Relaxed structures from a DFT study of these cases:
- an O vacancy with added F near the interface of amorphous HfO2 on amorphous InGaZnO4
- an O vacancy near the interface of amorphous HfO2 on amorphous InGaZnO4

They can include metastable forms and reference structures, such as a clean host or a free molecule. Learned potentials proposed many of the starting structures, and made any amorphous part.

A periodic cell (FGa20Hf40In20O160Zn20, charge -1), relaxed in r2SCAN:
261
Lattice="11 0 0 0 11 0 0 0 26.3517" pbc="T T T"
O 7.861 1.052 0.04
O 6.073 8.392 0.084
In 1.731 9.305 0.257
O 5.188 0.083 0.442
O 4.428 5.703 0.416
Ga 0.868 4.374 0.687
O 3.468 8.282 0.656
O 10.323 5.577 0.789
In 9.478 2.19 0.881
Zn 5.284 2.015 0.996
O 0.198 7.959 1.141
O 7.619 9.798 1.524
Zn 6.992 7.49 1.571
O 7.209 5.423 1.684
O 1.869 5.54 1.745
In 4.864 9.588 1.823
O 0.762 10.307 1.837
In 1.895 1.066 1.914
In 9.703 9.57 1.856
O 0.9 2.944 2.038
Zn 7.309 0.598 2.134
O 3.694 2.185 2.177
Ga 9.035 5.508 2.195
In 3.673 6.626 2.188
O 6.683 2.425 2.342
O 8.784 7.468 2.286
Ga 0.71 6.799 2.514
O 9.301 0.822 2.607
O 9.28 3.651 2.579
Zn 2.967 3.86 2.743
O 5.388 7.769 2.761
O 3.219 10.481 2.824
Zn 6.236 4.199 2.913
O 2.025 7.882 3.144
O 4.568 4.928 3.425
O 5.847 10.863 3.406
O 10.459 5.933 3.588
Ga 1.636 9.663 3.597
Zn 4.246 0.972 3.707
Zn 8.22 2.531 3.913
In 0.147 3.821 3.876
O 10.321 9.287 3.925
O 1.205 0.605 4.077
O 2.012 4.596 4.249
O 7.684 5.97 4.528
In 9.127 7.593 4.499
In 10.165 0.369 4.582
In 5.811 7.152 4.72
Ga 6.803 10.357 4.869
O 6.749 3.289 5.02
O 3.725 6.875 4.953
O 7.281 8.633 4.999
O 9.922 2.713 5.137
O 8.141 0.638 5.224
O 3.74 1.785 5.36
In 3.63 4.828 5.5
O 2.058 9.471 5.468
F 1.307 2.788 5.799
Ga 7.263 4.812 5.901
In 1.97 0.722 6.125
Zn 5.414 2.19 6.063
Ga 2.995 8.032 6.129
O 5.94 0.094 6.342
O 5.635 5.604 6.315
O 9.929 7.513 6.46
O 10.925 10.789 6.491
Zn 0.381 8.839 6.737
O 4.717 8.507 6.778
Ga 10.697 2.976 6.9
Ga 7.72 0.993 7.067
O 0.051 4.728 7.427
O 8.303 4.936 7.416
O 1.799 7.426 7.381
O 3.286 4.497 7.541
Ga 4.832 10.181 7.5
Ga 9.778 6.082 7.563
O 9.149 2.171 7.724
O 6.431 2.258 7.703
Zn 5.526 6.973 7.708
O 3.11 10.812 7.742
O 0.831 1.792 7.935
Zn 1.725 5.586 8.032
O 8.41 10.601 8.077
In 10.33 0.387 8.505
O 7.156 7.286 8.687
O 0.575 9.553 8.843
In 7.804 3.465 8.898
O 5.705 10.435 9.081
Ga 4.176 4.532 9.24
O 4.479 6.439 9.243
Zn 2.001 2.253 9.287
O 10.245 6.663 9.319
In 7.526 9.197 9.264
Ga 2.347 10.033 9.27
Zn 5.471 1.417 9.445
O 3.901 2.682 9.59
O 6.078 4.481 9.991
Ga 10.883 8.319 10.05
O 3.612 8.906 9.986
O 2.383 5.366 10.106
O 7.146 1.985 10.27
O 2.176 0.432 10.408
O 10.012 0.932 10.492
In 6.307 6.59 10.538
Ga 3.128 7.132 10.512
O 8.988 3.967 10.598
O 9.259 9.017 10.591
Ga 9.619 5.687 10.774
O 1.308 2.726 11.066
O 1.371 7.886 11.067
O 6.465 8.776 11.099
Ga 4.891 9.848 11.087
O 5.088 0.672 11.349
In 8.203 0.642 11.383
Zn 0.606 0.606 11.585
In 3.411 1.825 11.643
O 8.166 6.429 11.61
Zn 6.769 3.373 11.681
Ga 1.702 4.411 11.659
O 10.988 5.205 11.906
O 4.524 6.742 11.862
O 3.485 3.911 12.175
In 9.87 3.197 12.418
In 8.567 8.438 12.54
O 0.258 9.938 12.581
O 4.205 9.405 12.772
O 7.904 2.168 12.898
Ga 4.46 5.235 12.883
Ga 1.042 8.316 12.954
O 8.035 10.486 13.05
O 6.182 4.534 13.138
O 10.762 1.548 13.249
O 2.671 1.013 13.395
O 2 6.689 13.443
O 10.373 7.474 13.356
Zn 5.511 8.252 13.462
O 1.171 3.924 13.618
Zn 7.763 5.779 13.695
O 7.203 7.61 13.834
O 9.384 4.58 13.975
Zn 10.256 10.702 13.971
Hf 0.207 5.718 14.126
Zn 3.283 10.298 14.17
Hf 1.418 2.125 14.475
Hf 7.413 0.97 14.63
O 4.254 5.522 14.714
O 1.838 8.851 14.74
O 5.646 2.259 15.065
Hf 2.978 7.135 15.263
O 4.7 8.22 15.307
Hf 5.665 4.237 15.392
O 8.959 10.876 15.402
O 0.668 0.312 15.534
O 8.425 2.352 15.728
O 7.342 5.197 15.665
O 6.082 10.833 15.723
O 1.639 5.661 15.829
O 2.873 2.621 15.86
O 0.088 2.79 15.95
O 10.187 6.014 15.908
O 3.355 10.719 16.076
Hf 9.185 4.262 16.189
Hf 4.513 1.267 16.524
Hf 9.997 1.152 16.581
Hf 1.304 9.735 16.718
Hf 5.827 9.04 16.765
O 7.51 8.058 16.92
O 2.398 7.855 17.137
O 10.796 8.261 17.127
O 5.376 4.271 17.326
Hf 0.592 6.414 17.444
Hf 1.76 3.354 17.487
O 10.881 4.346 17.653
O 10.475 10.603 17.831
O 5.083 7.401 17.896
O 5.845 1.467 18.032
O 8.302 4.613 17.953
Hf 6.745 6.108 18.138
Hf 9.034 8.759 18.136
O 9.327 1.981 18.308
O 3.463 2.276 18.27
O 2.241 10.268 18.355
O 5.101 9.916 18.521
O 2.11 5.149 18.553
O 7.955 10.408 18.561
O 1.017 1.986 18.669
Hf 3.54 8.499 19.007
Hf 5.217 3.214 19.149
O 8.116 7.182 19.188
Hf 9.827 3.78 19.303
O 10.587 6.134 19.316
Hf 6.308 0.248 19.747
Hf 9.667 0.423 19.651
Hf 2.553 0.843 19.687
O 5.835 5.293 19.683
O 1.659 7.776 19.686
O 9.973 8.941 19.972
O 6.843 2.505 20.159
O 4.557 1.269 20.37
Hf 1.386 5.772 20.375
O 8.626 4.779 20.523
O 0.511 0.17 20.613
O 4.261 7.588 20.643
O 2.997 9.923 20.611
O 0.421 4.041 20.722
O 9.685 2.211 20.774
O 4.157 3.828 20.779
O 8.105 0.176 20.925
Hf 9.262 6.684 20.908
Hf 0.787 9.124 21.044
O 2.265 2 21.384
O 5.986 9.915 21.432
Hf 4.677 5.715 21.581
Hf 7.548 3.535 21.737
O 0.163 7.024 21.749
O 7.914 7.825 21.847
Hf 0.378 2.247 21.885
O 2.552 5.932 21.985
Hf 4.185 9.221 22.247
Hf 4.126 2.328 22.315
O 6.52 5.199 22.263
Hf 7.906 9.775 22.392
O 2.08 8.687 22.599
O 10.079 9.547 22.565
O 4.027 0.217 22.826
O 8.964 5.622 22.848
O 6.16 2.419 22.859
O 5.092 7.378 23.073
O 4.156 4.285 23.201
O 8.707 2.902 23.276
O 0.608 0.812 23.447
O 0.4 3.4 23.527
Hf 7.258 6.721 23.546
Hf 1.538 6.962 23.456
O 8.517 0.112 24.002
O 7.251 8.763 24.099
O 3.267 2.11 24.28
Hf 9.688 4.432 24.37
Hf 10.397 10.416 24.381
O 6.117 0.305 24.544
O 3.973 9.257 24.489
Hf 7.297 1.997 24.578
O 0.1 6.024 24.588
O 2.963 6.332 24.697
Hf 4.12 0.233 24.86
O 5.907 5.83 24.856
O 0.621 8.628 24.893
Hf 1.202 2.047 25.01
Hf 4.001 4.344 25.168
O 8.49 6.362 25.228
Hf 4.6 7.412 25.303
O 8.237 3.607 25.632
O 5.575 3.056 25.712
Hf 7.265 10.03 25.786
O 10.782 0.799 25.915
O 10.754 3.315 25.938
Hf 10.157 7.275 25.871
O 9.295 9.253 25.901
O 2.262 3.679 25.985
O 2.379 0.388 26.101
Zn 6.83 4.831 26.249

A periodic cell (FGa20Hf40In20O160Zn20, charge -1), relaxed in r2SCAN:
261
Lattice="11 0 0 0 11 0 0 0 26.3517" pbc="T T T"
O 7.885 1.036 0.037
O 6.062 8.365 0.096
In 1.735 9.286 0.225
O 5.181 0.067 0.449
O 4.382 5.678 0.419
O 3.454 8.241 0.636
Ga 0.868 4.302 0.714
In 9.548 2.133 0.903
O 10.372 5.565 0.875
Zn 5.233 2.014 0.99
O 0.213 7.935 1.103
O 7.613 9.774 1.51
Zn 6.966 7.457 1.604
O 7.164 5.388 1.717
In 4.867 9.539 1.805
In 9.684 9.551 1.849
O 0.746 10.264 1.821
In 1.876 1.021 1.913
O 0.717 2.804 1.968
O 1.838 5.312 1.985
Zn 7.273 0.594 2.063
O 3.644 2.154 2.17
Ga 8.988 5.486 2.226
In 3.648 6.572 2.191
O 6.617 2.416 2.329
O 8.786 7.436 2.265
Ga 0.655 6.73 2.447
O 9.275 0.805 2.609
O 9.223 3.637 2.657
O 5.36 7.734 2.792
O 3.207 10.412 2.782
Zn 2.985 3.742 2.975
Zn 6.187 4.199 3.012
O 2.01 7.781 3.061
O 5.861 10.842 3.39
O 4.476 4.934 3.492
Ga 1.621 9.565 3.527
O 10.452 5.917 3.624
Zn 4.247 0.904 3.662
In 0.119 3.839 3.785
Zn 8.114 2.455 3.858
O 10.325 9.28 3.898
O 1.231 0.608 4.058
In 9.124 7.601 4.505
In 10.214 0.377 4.574
O 1.997 4.041 4.624
O 7.638 6.039 4.558
In 5.777 7.276 4.811
O 6.709 3.351 4.934
O 7.334 8.705 4.948
Ga 6.854 10.425 4.859
O 3.668 6.943 5.057
O 8.194 0.748 5.186
O 10.261 2.632 5.208
O 3.701 1.667 5.299
O 1.982 9.378 5.357
In 3.619 4.937 5.597
Ga 7.232 4.823 5.896
In 2.038 0.559 6.077
Zn 5.291 2.142 6.19
Ga 3.057 8.18 6.281
O 6.04 0.131 6.356
O 5.63 5.642 6.36
O 9.946 7.518 6.454
O 10.96 10.755 6.488
O 4.893 8.563 6.706
Zn 0.403 8.802 6.748
Ga 10.734 3.054 6.943
Ga 7.778 1.064 7.054
O 8.359 4.933 7.364
O 0.116 4.777 7.451
O 1.841 7.458 7.464
O 2.97 10.172 7.542
Ga 4.846 10.29 7.518
O 1.087 1.907 7.61
O 6.605 2.432 7.567
O 3.29 4.491 7.619
Ga 9.794 6.104 7.569
Zn 5.583 7.036 7.745
O 9.281 2.203 7.777
F 4.224 1.245 7.864
Zn 1.764 5.643 8.13
O 8.448 10.665 8.07
In 10.416 0.414 8.441
O 7.223 7.303 8.712
In 7.851 3.513 8.9
O 0.527 9.542 8.856
Zn 2.165 2.292 9.138
O 5.725 10.389 9.12
In 7.546 9.24 9.248
Ga 4.233 4.616 9.281
O 4.512 6.501 9.272
O 10.235 6.678 9.331
Ga 2.328 9.931 9.265
Zn 5.45 1.458 9.473
O 3.955 2.857 9.78
O 6.151 4.547 10.015
Ga 10.851 8.339 10.079
O 3.612 8.913 10.083
O 2.206 0.482 10.207
O 7.162 1.992 10.216
O 2.405 5.43 10.159
O 10.095 0.948 10.413
O 9.008 3.982 10.619
In 6.335 6.644 10.568
Ga 3.136 7.162 10.586
O 9.241 9.056 10.612
Ga 9.614 5.71 10.79
O 1.355 2.745 10.957
O 1.351 7.914 11.08
O 6.494 8.789 11.132
Ga 4.926 9.885 11.092
In 8.293 0.696 11.325
O 5.072 0.715 11.351
Zn 0.68 0.662 11.522
In 3.397 1.877 11.639
Ga 1.683 4.413 11.645
Zn 6.777 3.401 11.66
O 8.177 6.448 11.65
O 10.991 5.246 11.914
O 4.539 6.758 11.907
O 3.4 3.93 12.327
In 9.856 3.255 12.479
In 8.528 8.471 12.543
O 0.312 9.997 12.547
O 4.231 9.457 12.786
O 7.9 2.2 12.861
Ga 4.447 5.247 12.914
Ga 1.031 8.354 12.958
O 8.065 10.544 13
O 10.746 1.561 13.199
O 6.173 4.544 13.155
O 2.603 1.01 13.338
O 10.362 7.527 13.372
O 1.99 6.714 13.452
Zn 5.495 8.268 13.472
O 1.059 3.914 13.623
Zn 7.735 5.819 13.727
O 7.193 7.649 13.87
Zn 10.23 10.731 13.902
O 9.346 4.635 13.997
Hf 0.196 5.757 14.132
Zn 3.264 10.326 14.157
Hf 1.389 2.121 14.472
Hf 7.393 0.983 14.592
O 1.83 8.873 14.745
O 4.261 5.548 14.751
O 5.627 2.262 15.042
Hf 2.973 7.15 15.268
O 4.686 8.244 15.318
Hf 5.664 4.242 15.39
O 8.939 10.883 15.36
O 0.644 0.324 15.52
O 8.396 2.364 15.701
O 7.321 5.226 15.712
O 6.078 10.841 15.711
O 2.845 2.625 15.845
O 1.627 5.674 15.823
O 0.047 2.786 15.943
O 10.178 6.024 15.926
O 3.333 10.75 16.062
Hf 9.184 4.266 16.194
Hf 4.509 1.276 16.512
Hf 9.963 1.143 16.558
Hf 1.29 9.746 16.706
Hf 5.834 9.046 16.761
O 7.509 8.049 16.914
O 2.392 7.858 17.139
O 10.797 8.262 17.127
O 5.356 4.241 17.321
Hf 0.593 6.417 17.449
Hf 1.75 3.347 17.485
O 10.88 4.342 17.65
O 10.463 10.602 17.812
O 5.085 7.396 17.889
O 5.837 1.455 18.028
O 8.302 4.594 17.961
Hf 6.741 6.096 18.116
Hf 9.029 8.745 18.129
O 9.313 1.971 18.295
O 3.455 2.266 18.26
O 2.236 10.262 18.347
O 5.094 9.907 18.517
O 7.945 10.394 18.548
O 2.108 5.139 18.551
O 1.01 1.987 18.678
Hf 3.535 8.49 18.998
Hf 5.21 3.202 19.144
O 8.111 7.165 19.18
Hf 9.822 3.765 19.296
O 10.579 6.122 19.316
Hf 9.66 0.411 19.636
Hf 6.301 0.237 19.74
Hf 2.547 0.832 19.678
O 5.831 5.276 19.67
O 1.651 7.761 19.678
O 9.967 8.93 19.963
O 6.835 2.483 20.155
O 4.548 1.255 20.365
Hf 1.378 5.757 20.372
O 8.625 4.76 20.53
O 0.502 0.155 20.603
O 4.255 7.577 20.638
O 2.988 9.91 20.606
O 0.416 4.026 20.72
O 9.676 2.194 20.761
O 4.152 3.814 20.776
O 8.1 0.153 20.916
Hf 9.25 6.669 20.903
Hf 0.782 9.11 21.035
O 2.261 1.983 21.381
O 5.978 9.902 21.431
Hf 4.673 5.702 21.571
Hf 7.537 3.512 21.73
O 0.153 7.006 21.745
O 7.897 7.805 21.845
Hf 0.371 2.229 21.869
O 2.546 5.919 21.979
Hf 4.176 9.204 22.242
Hf 4.12 2.314 22.311
O 6.511 5.179 22.263
Hf 7.894 9.755 22.384
O 2.073 8.669 22.593
O 10.07 9.527 22.554
O 4.021 0.203 22.826
O 6.154 2.4 22.862
O 8.954 5.618 22.851
O 5.085 7.356 23.07
O 4.147 4.269 23.196
O 8.707 2.874 23.26
O 0.599 0.793 23.435
Hf 1.522 6.944 23.45
O 0.399 3.38 23.513
Hf 7.246 6.695 23.552
O 8.51 0.086 23.997
O 7.246 8.736 24.102
O 3.256 2.099 24.281
Hf 9.673 4.407 24.355
Hf 10.392 10.393 24.364
O 3.97 9.242 24.487
O 6.116 0.288 24.551
Hf 7.3 1.981 24.579
O 0.088 6 24.596
O 2.949 6.316 24.69
Hf 4.118 0.219 24.858
O 5.894 5.809 24.873
O 0.607 8.603 24.872
Hf 1.192 2.034 24.991
Hf 3.987 4.322 25.162
O 8.484 6.324 25.248
Hf 4.585 7.392 25.301
O 8.211 3.602 25.605
O 5.556 3.037 25.709
Hf 7.263 10.004 25.778
O 10.789 0.775 25.904
O 10.727 3.311 25.912
Hf 10.145 7.253 25.865
O 9.294 9.229 25.892
O 2.243 3.664 25.986
O 2.374 0.36 26.09
Zn 6.808 4.795 26.273

A periodic cell (FGa20Hf40In20O160Zn20, charge -1), relaxed in r2SCAN:
261
Lattice="11 0 0 0 11 0 0 0 26.3517" pbc="T T T"
O 7.896 1.096 0.05
O 6.053 8.435 0.102
In 1.718 9.354 0.244
O 5.189 0.137 0.448
O 4.365 5.728 0.41
O 3.435 8.296 0.634
Ga 0.864 4.353 0.73
In 9.57 2.168 0.925
O 10.389 5.625 0.894
Zn 5.252 2.071 1.02
O 0.209 7.996 1.127
O 7.635 9.828 1.522
Zn 6.97 7.502 1.573
O 7.177 5.449 1.667
In 4.853 9.604 1.785
In 1.902 1.084 1.925
In 9.695 9.574 1.88
O 0.747 10.33 1.861
O 0.715 2.838 1.963
O 1.832 5.353 2.034
Zn 7.289 0.648 2.09
O 3.674 2.203 2.228
In 3.622 6.604 2.168
Ga 8.982 5.533 2.253
O 8.779 7.476 2.28
O 6.647 2.47 2.358
Ga 0.657 6.8 2.48
O 9.244 3.69 2.63
O 9.269 0.876 2.665
O 5.319 7.777 2.744
O 3.222 10.493 2.791
Zn 3.054 3.816 3.014
Zn 6.232 4.248 2.96
O 2.015 7.863 3.085
O 5.856 10.88 3.372
O 4.559 4.981 3.503
O 10.477 5.961 3.649
Ga 1.669 9.651 3.564
Zn 4.252 0.957 3.744
In 0.138 3.875 3.781
Zn 8.208 2.505 3.905
O 10.302 9.283 3.937
O 1.24 0.654 4.093
O 7.69 5.914 4.443
In 9.081 7.587 4.519
In 10.223 0.367 4.603
O 2.017 3.953 4.645
In 5.675 7.188 4.687
Ga 6.827 10.347 4.813
O 7.235 8.606 4.916
O 3.509 6.757 5.028
O 6.797 3.253 5.062
O 8.201 0.593 5.236
O 10.157 2.673 5.155
O 3.791 1.689 5.443
O 2.14 9.498 5.388
In 3.568 4.806 5.771
Ga 7.2 4.844 5.879
In 2.053 0.621 6.107
Zn 5.515 2.103 6.154
O 5.67 5.835 6.237
Ga 2.915 8.03 6.156
O 5.981 10.991 6.315
O 9.803 7.534 6.506
O 10.993 10.757 6.517
O 4.682 8.461 6.72
Ga 10.617 3.093 6.904
Zn 0.253 8.83 6.859
Ga 7.849 0.808 7.095
F 5.139 3.804 7.265
O 10.954 4.813 7.448
O 8.239 4.864 7.407
O 1.706 7.54 7.432
O 1.009 1.976 7.549
Ga 4.845 10.125 7.473
Ga 9.611 6.115 7.62
O 6.619 1.968 7.794
O 9.258 2.121 7.751
O 2.869 4.484 7.76
Zn 5.553 7.046 7.754
O 3.119 10.711 7.767
O 8.602 10.49 8.114
Zn 1.525 5.794 8.28
In 10.503 0.473 8.508
O 7.219 7.242 8.704
Zn 2.105 2.852 8.854
In 7.838 3.345 8.916
O 0.534 9.558 8.876
Ga 4.463 4.393 8.998
O 5.766 10.312 9.034
O 4.511 6.283 9.219
In 7.572 9.162 9.295
Ga 2.344 9.95 9.298
Zn 5.55 1.296 9.437
O 10.218 6.715 9.353
O 4.009 2.624 9.455
O 3.658 8.815 9.94
O 6.201 4.411 9.989
Ga 10.852 8.375 10.137
O 2.126 5.63 10.194
O 2.085 0.311 10.433
O 7.183 1.896 10.363
O 10.066 0.97 10.478
O 9.058 3.94 10.54
In 6.327 6.527 10.544
Ga 3.144 7.118 10.567
O 1.395 2.849 10.693
O 9.228 9.062 10.69
Ga 9.615 5.672 10.778
O 1.37 8.064 11.128
O 6.457 8.718 11.111
Ga 4.889 9.792 11.08
O 4.98 0.618 11.254
In 8.306 0.561 11.42
In 3.279 1.812 11.388
Zn 0.594 0.498 11.604
Ga 1.678 4.428 11.581
O 8.167 6.398 11.637
Zn 6.712 3.26 11.713
O 10.94 5.166 11.942
O 4.551 6.707 11.867
O 3.478 3.905 12.031
In 9.824 3.191 12.411
In 8.568 8.418 12.621
O 0.121 9.912 12.646
Ga 4.435 5.166 12.849
O 4.186 9.36 12.76
O 7.934 2.13 12.933
Ga 1.01 8.33 12.996
O 6.162 4.474 13.133
O 8 10.466 13.11
O 10.806 1.565 13.191
O 2.665 1.043 13.277
O 1.983 6.689 13.448
O 10.365 7.431 13.38
Zn 5.491 8.196 13.438
O 1.232 3.908 13.546
Zn 7.747 5.736 13.671
O 7.181 7.566 13.862
O 9.38 4.556 13.994
Zn 10.255 10.752 14.045
Hf 0.219 5.681 14.111
Zn 3.283 10.345 14.102
Hf 1.47 2.131 14.429
Hf 7.427 0.971 14.664
O 4.235 5.5 14.677
O 1.838 8.863 14.73
O 5.67 2.258 15.093
Hf 2.973 7.124 15.244
O 4.699 8.191 15.304
Hf 5.647 4.239 15.393
O 0.686 0.333 15.526
O 8.971 10.9 15.466
O 8.458 2.366 15.746
O 7.329 5.189 15.654
O 6.081 10.832 15.74
O 2.911 2.63 15.831
O 1.653 5.628 15.836
O 0.131 2.823 15.91
O 10.201 6.018 15.899
O 3.352 10.731 16.021
Hf 9.174 4.282 16.183
Hf 4.519 1.26 16.522
Hf 10.042 1.199 16.604
Hf 5.819 9.032 16.748
Hf 1.315 9.742 16.698
O 7.51 8.07 16.918
O 2.393 7.855 17.121
O 10.797 8.276 17.117
O 5.37 4.305 17.334
Hf 1.765 3.376 17.444
Hf 0.589 6.42 17.428
O 10.873 4.346 17.65
O 10.481 10.618 17.839
O 5.078 7.415 17.908
O 5.85 1.488 18.036
O 8.294 4.641 17.957
Hf 6.74 6.122 18.146
Hf 9.037 8.781 18.125
O 9.322 2.003 18.315
O 3.464 2.298 18.257
O 2.267 10.28 18.329
O 2.104 5.159 18.547
O 5.099 9.936 18.503
O 1.02 1.975 18.597
O 7.957 10.424 18.572
Hf 3.541 8.515 18.999
Hf 5.209 3.233 19.143
O 8.111 7.208 19.188
Hf 9.818 3.808 19.303
O 10.585 6.147 19.308
Hf 9.657 0.442 19.648
Hf 6.303 0.266 19.737
Hf 2.546 0.862 19.664
O 5.836 5.314 19.698
O 1.662 7.795 19.681
O 9.972 8.935 19.973
O 6.837 2.531 20.16
O 4.551 1.292 20.362
Hf 1.382 5.785 20.361
O 8.628 4.811 20.537
O 0.509 0.187 20.598
O 4.26 7.618 20.648
O 2.987 9.948 20.605
O 0.423 4.052 20.712
O 9.69 2.227 20.762
O 4.154 3.852 20.778
O 8.096 0.199 20.93
Hf 9.256 6.727 20.9
Hf 0.791 9.142 21.03
O 2.26 2.019 21.366
O 5.976 9.941 21.434
Hf 4.671 5.743 21.582
Hf 7.53 3.565 21.732
O 0.159 7.045 21.743
Hf 0.374 2.263 21.876
O 7.899 7.854 21.854
O 2.544 5.956 21.975
Hf 4.176 9.252 22.245
Hf 4.118 2.356 22.307
O 6.51 5.229 22.28
Hf 7.891 9.802 22.395
O 2.073 8.712 22.597
O 10.067 9.574 22.56
O 4.025 0.256 22.829
O 6.155 2.45 22.87
O 8.956 5.668 22.856
O 5.081 7.411 23.078
O 8.722 2.909 23.237
O 4.146 4.312 23.198
O 0.607 0.836 23.446
Hf 1.522 6.984 23.445
O 0.409 3.424 23.516
Hf 7.252 6.747 23.56
O 8.518 0.138 24.01
O 7.247 8.788 24.113
O 3.254 2.151 24.286
Hf 9.684 4.447 24.339
Hf 10.4 10.431 24.37
O 3.971 9.3 24.49
O 6.125 0.334 24.553
Hf 7.321 2.019 24.568
O 0.092 6.044 24.599
O 2.95 6.363 24.684
Hf 4.127 0.275 24.863
O 5.891 5.87 24.877
O 0.613 8.649 24.885
Hf 1.192 2.083 25.003
Hf 3.985 4.364 25.165
O 8.488 6.39 25.254
Hf 4.577 7.447 25.295
O 8.207 3.657 25.563
O 5.55 3.091 25.728
Hf 7.279 10.059 25.788
O 10.798 0.815 25.913
O 10.723 3.36 25.918
Hf 10.153 7.293 25.876
O 9.301 9.273 25.898
O 2.242 3.716 26.003
O 2.385 0.419 26.11
Zn 6.815 4.833 26.244
